Relaxed structures from a DFT study of rutile TiO2 with 2 La for Ti and 1 O vacancy in 8 formula units; lowest arrangement found, (110) film at +2% biaxial strain

They can include metastable forms, forms that only their symmetry keeps from distorting, and reference structures, such as a clean host or a free molecule. Many lattices were held, and may come from another functional. Learned potentials proposed many of the starting structures, and made any amorphous part.

A crystal, started in the rutile structure (2 La, 15 O and 6 Ti atoms), relaxed in PBEsol while clamped as a (110) film:
23
Lattice="5.5141 5.459 0.3653 4.5799 -4.5573 0.0058 -5.2523 -0.6502 -6.3866" pbc="T T T"
O 1.304 -3.229 -6.214
Ti 0.23 0.31 -6.086
O -1.412 3.14 -6.125
O 1.511 1.595 -5.914
Ti 2.276 -2.257 -4.894
O 0.659 -1.04 -4.712
O -1.074 0.721 -4.69
O 1.389 3.959 -4.553
O 3.763 1.204 -4.339
Ti 2.413 2.472 -4.191
Ti -0.611 -0.602 -3.292
O 2.774 -1.701 -3.2
O 3.647 3.542 -2.992
La 4.54 -0.295 -2.663
O 1.618 2.054 -2.595
O 3.118 -3.981 -2.026
O 0.594 -1.169 -1.953
Ti 2.15 -2.395 -1.547
Ti 2.847 2.846 -1.253
O 4.283 1.51 -1.089
O 6.227 -0.205 -1.02
O 3.372 -1.645 -0.595
La 4.729 -4.072 -0.212

A crystal, started in the rutile structure (2 La, 15 O and 6 Ti atoms), relaxed in r2SCAN+rVV10 while clamped as a (110) film:
23
Lattice="5.3823 5.3764 0.3616 4.6036 -4.5409 -0.0181 -5.2097 -0.6594 -6.5201" pbc="T T T"
O 1.315 -3.268 -6.36
O 3.157 -1.438 -6.258
Ti 0.212 0.239 -6.231
O 1.488 1.517 -6.082
Ti 2.277 -2.286 -5.021
O 0.651 -1.082 -4.83
O -1.078 0.689 -4.806
O 1.298 3.842 -4.635
O 3.709 1.188 -4.465
Ti 2.327 2.387 -4.221
Ti -0.595 -0.591 -3.375
O 2.764 -1.734 -3.328
O 3.529 3.475 -3.036
La 4.493 -0.281 -2.735
O 1.572 1.935 -2.609
O 3.15 -3.982 -2.121
O 0.603 -1.194 -2.031
Ti 2.153 -2.393 -1.637
Ti 2.767 2.785 -1.25
O 6.168 -0.247 -1.056
O 4.231 1.499 -1.103
O 3.368 -1.578 -0.741
La 4.707 -4.129 -0.244

A crystal, started in the rutile structure (2 La, 15 O and 6 Ti atoms), relaxed in LDA while clamped as a (110) film:
23
Lattice="5.3725 5.319 0.3386 4.5653 -4.4974 -0.0105 -5.19 -0.6463 -6.3989" pbc="T T T"
O 1.299 -3.232 -6.244
O -1.427 3.078 -6.158
Ti 0.201 0.252 -6.117
O 1.478 1.525 -5.956
Ti 2.256 -2.255 -4.937
O 0.646 -1.065 -4.743
O -1.074 0.694 -4.713
O 1.307 3.833 -4.575
O 3.673 1.136 -4.375
Ti 2.308 2.358 -4.188
Ti -0.596 -0.595 -3.312
O 2.732 -1.708 -3.248
O 3.528 3.419 -3.015
La 4.483 -0.316 -2.687
O 1.531 1.959 -2.582
O 3.1 -3.947 -2.072
O 0.599 -1.164 -1.98
Ti 2.137 -2.372 -1.585
Ti 2.766 2.762 -1.264
O 4.204 1.46 -1.096
O 6.148 -0.24 -1.036
O 3.387 -1.612 -0.691
La 4.664 -4.055 -0.232
